Relaxed structures: amorphous SiO2/HfO2 with an oxide layer of 75% Cs and 25% Y

Each slab has the added oxide between SiO2 below and HfO2 above. Learned potentials melted, quenched and relaxed it. DFT then relaxed only its middle, for up to 12 steps.

A slab (Cs6Hf24O102Si24Y2), relaxed in r2SCAN:
158
Lattice="10.5 0 0 0 10.5 0 0 0 30" pbc="T T F"
O 5.563 3.87 5.11
O 8.309 4.967 5.124
O 2.836 3.386 5.344
O 0.028 6.51 5.383
O 0.514 9.245 5.499
O 0.252 3.848 5.607
O 1.137 1.319 5.802
Si 7.028 4.199 5.812
Si 9.777 5.136 5.846
O 6.629 0.207 6.004
O 9.182 0.542 6.023
O 7.637 2.713 6.02
Si 4.324 3.213 5.986
O 4.456 1.588 6.115
Si 1.472 2.885 6.08
Si 0.607 7.782 6.214
O 4.326 9.26 6.163
Si 0.201 0.11 6.335
Si 7.81 1.194 6.52
O 2.194 7.564 6.532
Si 5.103 0.162 6.556
O 6.644 5.121 7.107
Si 3.623 8.075 7.102
O 4.559 6.758 7.316
O 4.365 4.037 7.408
O 9.522 5.233 7.433
O 10.154 7.907 7.537
O 1.792 2.909 7.672
Si 5.218 5.362 7.875
O 0.399 10.289 7.956
O 7.838 1.337 8.121
O 5.194 0.178 8.164
O 3.38 8.829 8.528
Si 10.381 8.952 8.769
Si 9.706 4.732 8.964
O 9.004 3.3 9.136
Si 4.045 10.133 9.149
O 2.813 0.641 9.245
Si 1.502 3.038 9.237
O 0.774 4.472 9.287
Si 8.012 2.091 9.517
O 5.171 5.581 9.503
O 8.995 9.058 9.519
O 0.578 1.748 9.693
O 0.954 9.346 10.036
Si 1.448 0.426 10.101
O 9.204 5.744 10.123
O 6.749 2.866 10.22
O 2.756 3.001 10.287
O 8.431 0.936 10.566
O 4.507 9.729 10.61
O 7.045 9.092 10.942
Si 8.511 9.813 10.907
Si 4.808 5.81 11.1
O 3.236 5.53 11.461
Si 5.582 8.984 11.531
O 1.878 0.852 11.65
O 5.173 7.372 11.628
Si 2.828 2.218 11.732
Si 6.857 3.49 11.731
Si 9.405 5.398 11.741
O 5.747 4.701 11.894
O 0.483 4.868 11.903
O 8.369 4.071 12.003
O 4.263 1.696 12.193
O 9.329 9.682 12.235
Si 2.024 4.962 12.506
O 6.637 2.227 12.776
O 2.33 3.336 12.792
O 9.125 6.536 12.765
O 5.599 9.998 12.843
Cs 1.339 8.448 12.946
Si 5.432 1.137 13.19
Cs 9.888 1.692 13.458
O 2.085 5.768 13.849
Cs 7.62 8.303 14.301
O 5.212 1.213 14.75
Cs 10.067 5.172 15.202
Cs 4.076 4.138 15.316
O 2.87 1.167 16.087
O 10.343 0.9 16.52
O 6.907 0.098 16.695
Hf 4.815 0.6 16.721
O 7.878 3.64 16.761
O 7.715 6.864 16.976
O 1.01 3.497 17.125
Cs 0.554 8.508 17.118
O 4.091 9.285 17.08
Hf 1.5 1.505 17.348
Y 8.406 1.535 17.422
O 4.668 2.393 17.788
Hf 7.557 5.155 17.865
Y 7.141 8.825 18.145
O 2.331 0.072 18.722
O 8.953 10.097 18.734
O 9.409 5.197 18.784
O 5.435 7.611 18.787
O 5.782 4.929 18.875
O 2.526 5.032 18.924
O 5.507 10.343 18.896
Hf 0.647 3.969 18.968
Hf 3.866 8.913 19.094
O 10.092 2.24 19.227
Hf 4.097 3.634 19.23
O 2.112 7.81 19.299
O 2.155 2.604 19.389
O 7.499 1.87 19.609
O 7.737 7.351 19.945
Hf 9.212 0.701 20.33
Hf 5.773 6.41 20.403
Hf 2.421 0.946 20.519
Hf 5.957 0.964 20.45
Hf 2.517 6.328 20.505
O 4.343 2.223 20.601
Hf 9.075 6.095 20.597
O 4.135 7.512 20.83
O 0.583 5.269 20.863
O 3.947 10.168 20.93
O 0.593 0.057 20.979
O 4.162 4.99 20.953
O 7.56 5.004 21.022
O 7.518 10.232 21.067
O 2.318 0.976 22.633
O 5.823 0.974 22.632
O 9.322 0.978 22.633
O 2.327 6.226 22.646
O 5.826 6.226 22.646
O 9.329 6.231 22.652
O 2.322 3.7 22.838
O 5.825 3.699 22.835
O 9.325 3.703 22.841
O 2.327 8.947 22.83
O 5.825 8.944 22.831
O 9.326 8.949 22.839
Hf 0.575 4.817 23.134
Hf 4.075 4.814 23.127
Hf 7.575 4.817 23.132
Hf 0.577 10.065 23.115
Hf 4.076 10.063 23.113
Hf 7.574 10.062 23.117
Hf 2.322 2.224 24.221
Hf 5.823 2.224 24.22
Hf 9.322 2.225 24.222
Hf 2.328 7.48 24.228
Hf 5.826 7.478 24.229
Hf 9.328 7.481 24.235
O 0.57 0.93 24.59
O 4.073 0.931 24.584
O 7.572 0.93 24.589
O 0.583 6.184 24.61
O 4.078 6.183 24.601
O 7.576 6.183 24.607
O 0.58 8.627 24.648
O 4.076 8.628 24.649
O 0.573 3.371 24.655
O 4.073 3.372 24.65
O 7.572 3.372 24.654
O 7.574 8.626 24.65

A slab (Cs6Hf24O102Si24Y2), relaxed in r2SCAN:
158
Lattice="10.5 0 0 0 10.5 0 0 0 30" pbc="T T F"
O 8.124 0.929 5.157
O 7.974 6.078 5.301
O 0.269 1.223 5.429
O 9.106 3.44 5.358
O 7.489 8.835 5.375
O 5.513 0.102 5.471
Si 9.298 1.867 5.796
Si 7.098 10.354 5.819
O 2.879 0.58 5.97
O 4.642 2.486 6.062
Si 8.251 4.642 6.08
O 5.643 7.14 6.095
Si 7.268 7.373 6.055
O 1.047 9.253 6.234
O 6.774 4.021 6.28
O 4.247 4.987 6.317
Si 1.318 0.357 6.35
Si 4.408 0.924 6.354
O 2.831 7.26 6.414
Si 5.257 3.793 6.749
Si 4.265 6.544 6.737
Si 1.547 7.996 7.14
O 7.22 0.104 7.431
O 9.171 1.807 7.416
O 0.276 7.023 7.423
O 9.016 5.047 7.469
O 8.074 7.434 7.488
O 4.71 0.629 7.944
O 1.049 0.831 7.887
Si 9.333 6.546 8.043
O 5.75 8.758 8.248
O 5.366 3.629 8.361
O 4.401 6.579 8.359
O 2.059 8.61 8.548
Si 6.03 10.327 8.485
Si 10.263 1.562 8.568
O 2.837 3.448 8.921
O 0.179 3.066 9.055
Si 5.124 7.68 9.271
Si 4.316 3.459 9.573
O 9.33 6.746 9.648
O 9.78 0.713 9.86
Si 1.519 3.458 9.889
O 6.313 0.283 9.981
Si 2.49 8.611 10.12
O 6.144 6.893 10.237
O 4.104 8.492 10.211
Cs 7.916 3.951 10.348
O 7.772 8.952 10.332
O 4.55 2.168 10.5
O 4.583 4.723 10.551
O 1.322 4.867 10.601
O 2.156 10.084 10.7
Si 8.855 7.856 10.771
O 1.722 2.273 10.947
O 1.946 7.356 10.949
O 10.077 8.832 11.252
Si 9.762 10.45 11.323
Si 6.838 10.133 11.423
Si 1.939 0.854 11.679
Si 1.628 5.98 11.8
Si 6.471 7.213 11.806
O 8.093 6.954 11.937
O 8.31 0.237 11.99
Si 4.679 1.824 12.103
Si 4.517 4.883 12.163
O 6.161 8.765 12.219
O 0.439 0.561 12.297
O 5.916 0.827 12.319
O 3.066 5.471 12.53
O 3.269 1.113 12.575
O 5.661 6.009 12.605
O 4.849 3.372 12.761
O 0.497 6.124 12.851
Cs 7.986 2.584 14.114
Cs 9.925 8.198 14.654
Cs 3.847 8.078 14.803
O 2.041 10.175 15.6
O 8.525 0.058 15.663
O 5.32 1.25 15.68
Cs 1.005 4.836 15.684
Y 0.194 0.885 16.435
O 2.181 2.226 16.414
O 9.377 2.725 16.403
Hf 3.496 0.759 16.555
Cs 5.449 4.054 16.589
Hf 6.854 0.316 16.659
O 5.451 9.324 16.747
O 0.209 7.154 18.111
O 3.02 9.987 18.12
O 7.179 1.64 18.167
O 7.594 4.491 18.194
O 3.412 4.831 18.16
O 7.3 7.178 18.191
O 0.112 9.685 18.236
O 0.292 1.777 18.342
O 0.189 4.382 18.334
O 3.751 7.513 18.27
O 7.48 9.639 18.326
O 4.041 1.737 18.403
Hf 9.03 3.133 18.391
Y 2.142 3.121 18.594
Hf 5.636 8.345 18.564
Hf 9.025 8.206 18.738
Hf 1.885 8.31 18.654
Hf 3.538 0.449 19.834
Hf 7.201 5.575 19.817
Hf 3.771 5.783 19.818
Hf 0.244 0.523 19.891
Hf 7.435 0.486 19.859
Hf 0.25 5.65 19.87
O 8.998 1.676 20.033
O 5.539 6.943 20.011
O 1.948 6.907 20.051
O 9.019 6.873 20.14
O 5.462 9.898 20.054
O 1.978 1.589 20.223
O 5.488 4.448 20.315
O 8.997 4.352 20.343
O 1.908 9.542 20.309
O 8.988 9.61 20.319
O 1.976 4.43 20.389
O 0.225 0.274 21.985
O 3.725 0.281 21.982
O 7.225 0.281 21.984
O 0.229 5.524 21.989
O 3.726 5.532 21.987
O 7.225 5.533 21.989
O 0.227 2.998 22.18
O 3.726 3.006 22.183
O 7.229 3.007 22.177
O 0.226 8.248 22.171
O 3.727 8.255 22.184
O 7.225 8.255 22.183
Hf 1.976 4.119 22.472
Hf 5.477 4.124 22.468
Hf 8.98 4.121 22.471
Hf 1.975 9.368 22.464
Hf 5.475 9.371 22.47
Hf 8.977 9.37 22.465
Hf 0.225 1.53 23.57
Hf 3.725 1.533 23.568
Hf 7.226 1.537 23.567
Hf 0.226 6.785 23.569
Hf 3.725 6.783 23.573
Hf 7.225 6.787 23.574
O 1.974 0.238 23.936
O 5.473 0.243 23.939
O 8.975 0.24 23.937
O 1.979 5.491 23.943
O 5.474 5.492 23.942
O 8.976 5.493 23.942
O 1.974 2.68 24
O 5.478 2.683 23.992
O 8.976 2.683 23.997
O 1.971 7.933 23.995
O 5.476 7.934 24.001
O 8.98 7.935 23.993

A slab (Cs6Hf24O102Si24Y2), relaxed in r2SCAN:
158
Lattice="10.5 0 0 0 10.5 0 0 0 30" pbc="T T F"
O 7.371 4.934 5.2
O 4.651 5.591 5.172
O 1.428 1.684 5.447
O 9.384 2.866 5.442
O 2.756 3.813 5.408
O 6.246 7.569 5.386
O 9.777 0.232 5.711
Si 6.162 5.963 5.689
O 4.251 1.66 5.874
Si 10.389 1.69 6.015
Si 8.045 3.649 6.028
Si 3.29 5.213 5.991
O 2.093 6.323 6.003
O 6.211 10.37 6.013
Si 2.782 2.344 6.096
O 6.855 2.518 6.052
O 8.3 8.687 6.16
O 0.492 8.458 6.35
Si 6.706 8.83 6.332
Si 5.757 1.38 6.487
Si 9.676 9.382 6.595
Si 1.117 7.121 7.041
O 6.214 5.723 7.294
O 8.59 4.231 7.468
O 3.717 4.89 7.521
O 10.267 6.33 7.527
O 10.495 1.789 7.647
O 2.528 2.356 7.715
O 6.161 8.542 7.829
O 5.701 1.542 8.1
O 9.468 9.701 8.166
O 0.676 4.146 8.332
Si 9.78 4.975 8.293
Si 5.046 5.304 8.326
O 2.06 7.514 8.312
Si 1.121 2.605 8.489
O 5.526 4.058 9.217
O 4.718 6.636 9.16
Si 5.55 8.037 9.244
Si 5.564 2.453 9.398
Si 9.847 9.701 9.74
O 0.897 9.28 9.84
O 9.325 5.055 9.861
Si 1.646 7.85 9.855
O 4.63 9.163 9.94
O 1.3 2.166 10.025
O 4.225 1.97 10.143
O 0.75 6.614 10.286
O 6.696 7.64 10.304
O 6.832 2.182 10.373
O 8.977 8.598 10.527
O 9.594 0.571 10.577
Si 10.398 5.503 11.049
O 2.718 7.945 11.045
O 6.897 10.143 11.202
Si 7.534 8.625 11.283
Si 3.905 9.006 11.431
Si 1.298 2.742 11.54
O 0.952 4.306 11.474
Si 6.835 1.182 11.645
Si 3.91 1.476 11.637
O 3.258 0.016 11.7
Si 9.609 0.767 12.221
O 2.797 2.528 12.223
Cs 6.888 5.184 12.344
O 5.383 1.495 12.421
O 9.725 6.017 12.361
O 0.259 1.923 12.485
O 8.13 1.518 12.555
O 4.64 8.502 12.713
O 7.584 8.095 12.759
O 9.8 9.983 13.111
Y 9.425 7.659 13.773
Cs 2.895 6.454 14.026
Cs 6.358 9.905 14.703
Cs 1.926 0.044 14.894
O 8.428 5.904 14.895
O 0.707 8.027 15.118
O 8.776 8.431 15.857
O 6.121 7.501 16.168
Cs 9.388 3.139 16.44
Cs 4.847 3.299 16.55
Si 10.322 8.255 16.465
Hf 7.9 6.622 16.57
O 3.547 6.063 17.153
O 10.123 6.75 17.174
O 3.628 9.446 17.196
O 7.11 4.856 17.326
O 0.175 9.562 17.316
Hf 4.644 7.728 17.381
O 1.447 4.393 18.748
O 5.351 1.201 18.804
O 8.512 1.3 18.825
O 5.509 9.027 18.822
O 8.356 6.629 18.887
O 8.492 9.229 18.918
Hf 10.493 5.739 19.002
O 5.316 6.487 18.965
O 1.663 6.942 18.989
Hf 3.123 5.446 19.056
Hf 3.676 10.384 19.134
Hf 10.206 10.435 19.218
Hf 7.002 5.156 19.317
O 1.72 10.301 19.288
O 4.423 3.89 19.362
O 9.109 4.153 19.394
Hf 6.952 10.383 19.409
Hf 5.139 2.427 20.5
Hf 8.661 2.507 20.496
O 6.861 3.617 20.551
Hf 5.258 7.726 20.61
Hf 8.592 7.863 20.553
Y 1.697 8.253 20.642
O 3.717 9.024 20.552
O 10.208 9.097 20.68
O 10.202 1.272 20.837
O 3.657 1.16 20.851
O 3.523 6.387 20.922
O 10.259 6.457 20.879
O 6.9 9.004 20.929
O 6.941 1.173 20.981
O 6.939 6.406 21.021
O 1.669 2.344 22.66
O 5.164 2.343 22.654
O 8.673 2.346 22.652
O 1.67 7.593 22.657
O 5.167 7.594 22.656
O 8.671 7.597 22.654
O 5.165 5.072 22.845
O 8.667 5.074 22.847
O 1.67 10.32 22.848
O 8.67 10.326 22.848
O 1.668 5.071 22.85
O 5.166 10.322 22.852
Hf 3.417 0.94 23.145
Hf 6.918 0.939 23.139
Hf 10.421 0.942 23.141
Hf 3.416 6.192 23.141
Hf 6.916 6.191 23.14
Hf 10.417 6.191 23.14
Hf 1.667 3.607 24.242
Hf 5.166 3.606 24.235
Hf 8.667 3.605 24.235
Hf 1.668 8.856 24.239
Hf 5.167 8.855 24.24
Hf 8.669 8.858 24.236
O 3.419 2.317 24.614
O 6.918 2.316 24.605
O 10.418 2.316 24.611
O 3.417 7.566 24.612
O 6.919 7.566 24.608
O 10.418 7.568 24.608
O 3.417 4.758 24.668
O 6.915 4.755 24.661
O 10.415 4.757 24.665
O 3.416 10.007 24.672
O 6.918 10.007 24.665
O 10.418 10.009 24.666

A slab (Cs6Hf24O102Si24Y2), relaxed in r2SCAN:
158
Lattice="10.5 0 0 0 10.5 0 0 0 30" pbc="T T F"
O 0.847 8.879 5
O 0.932 1.259 5.216
O 0.265 6.257 5.327
O 2.784 7.264 5.343
Si 1.23 7.497 5.771
O 1.045 3.868 5.921
Si 0.783 10.255 5.852
O 8.918 4.305 5.989
O 5.348 8.243 5.953
O 4.71 5.647 6.08
Si 10.377 4.962 6.234
Si 4.135 7.156 6.2
Si 1.398 2.364 6.345
O 9.794 10.191 6.448
O 8.168 1.87 6.571
O 2.973 2.084 6.647
O 4.761 0.127 6.737
O 6.418 3.913 6.768
Si 7.937 3.423 6.944
O 2.071 10.156 6.87
Si 5.804 9.42 7.021
O 7.31 9.97 6.953
Si 8.584 0.428 7.195
Si 3.33 0.616 7.276
Si 5.347 4.935 7.396
O 1.03 7.616 7.4
O 0.608 2.029 7.726
O 10.328 5.417 7.796
O 3.703 7.353 7.758
O 4.253 4.157 8.305
O 5.888 6.121 8.418
O 8.192 3.64 8.518
O 5.713 8.797 8.525
Si 0.256 6.779 8.565
O 9.165 0.664 8.717
Si 4.938 7.411 8.815
O 3.46 0.611 8.884
Si 10.491 1.501 9.109
O 9.367 7.242 9.346
Si 4.064 3.634 9.839
O 1.335 6.862 9.801
O 1.067 0.629 9.91
O 10.194 2.781 10.017
Si 8.759 3.512 10.025
Si 2.596 1.133 10.132
O 2.704 2.753 10.06
O 5.32 2.737 10.27
O 4.371 7.432 10.317
O 9.089 4.957 10.656
O 3.865 4.897 10.821
Si 9.027 6.551 10.808
O 7.829 2.557 10.904
Si 1.267 7.391 11.358
O 3.09 0.485 11.509
Si 3.976 6.347 11.477
O 7.59 6.928 11.47
Si 6.356 2.889 11.571
O 6.479 4.527 11.666
O 1.454 8.946 11.738
O 10.246 6.99 11.829
Cs 5.975 9.865 12.007
O 2.502 6.629 12.103
Si 6.666 5.901 12.427
O 5.156 6.527 12.573
Si 2.335 10.038 12.629
O 6.01 2.013 12.794
O 3.446 9.397 13.599
O 1.434 0.388 13.676
O 7.425 5.752 13.806
Cs 1.157 3.951 13.944
Cs 9.59 8.99 14.224
Hf 2.725 10.396 15.365
Si 7.314 5.646 15.457
O 0.555 6.704 15.513
O 5.905 4.876 15.744
O 8.606 4.86 16.036
O 7.634 7.165 15.958
O 4.174 0.896 16.113
O 3.269 3.786 16.146
O 2.498 8.879 16.552
O 1.616 0.925 16.791
Si 4.647 4.494 16.751
Hf 9.585 6.554 16.793
Y 2.187 6.673 17.097
Cs 8.128 2.195 17.382
O 4.199 5.885 17.418
Cs 5.521 8.821 17.439
Hf 3.206 2.125 17.487
O 10.378 8.552 17.552
O 5.089 3.254 17.762
O 0.434 5.666 17.99
Hf 1.54 9.727 18.314
O 8.619 6.887 18.726
O 3.219 0.441 18.856
O 2.422 7.86 18.959
O 10.323 0.102 19.132
O 7.614 9.971 19.076
O 2.808 3.231 19.163
Hf 9.183 8.771 19.252
O 9.419 3.759 19.527
Hf 9.945 5.67 19.823
Y 4.995 3.513 20.055
O 6.708 4.658 20.051
O 6.643 2.087 20.411
O 0.038 7.663 20.385
O 1.628 9.693 20.553
O 5.408 10.124 20.605
O 1.268 5.487 20.738
Cs 6.033 7.178 20.681
Hf 3.537 0.093 20.849
Hf 7.221 0.254 20.892
Hf 8.053 3.583 20.931
Hf 1.958 7.5 20.897
Hf 2.141 3.698 21.015
Hf 0.065 0.423 21.128
O 1.062 2.027 21.2
O 8.913 9.424 21.288
O 3.762 4.968 21.381
O 8.89 1.646 21.499
O 3.756 2.008 21.469
O 8.926 5.349 21.547
O 3.562 8.64 21.565
O 2.306 0.104 23.132
O 7.555 0.102 23.131
O 2.308 3.614 23.129
O 7.555 3.612 23.125
O 2.303 7.105 23.131
O 7.552 7.105 23.133
O 4.83 0.105 23.326
O 10.081 0.105 23.329
O 4.832 3.607 23.321
O 10.081 3.608 23.326
O 4.83 7.106 23.328
O 10.078 7.107 23.334
Hf 3.719 1.857 23.615
Hf 8.969 1.857 23.613
Hf 3.715 5.356 23.614
Hf 8.965 5.356 23.618
Hf 3.715 8.854 23.615
Hf 8.966 8.856 23.621
Hf 1.052 0.105 24.716
Hf 6.301 0.105 24.714
Hf 1.053 3.607 24.713
Hf 6.303 3.607 24.71
Hf 1.052 7.105 24.718
Hf 6.301 7.105 24.716
O 2.346 1.858 25.085
O 5.155 1.858 25.139
O 7.594 1.859 25.08
O 10.406 1.857 25.139
O 2.344 5.356 25.087
O 5.153 5.355 25.139
O 7.594 5.355 25.09
O 10.403 5.355 25.145
O 2.343 8.855 25.086
O 5.153 8.857 25.142
O 7.593 8.856 25.091
O 10.403 8.858 25.149
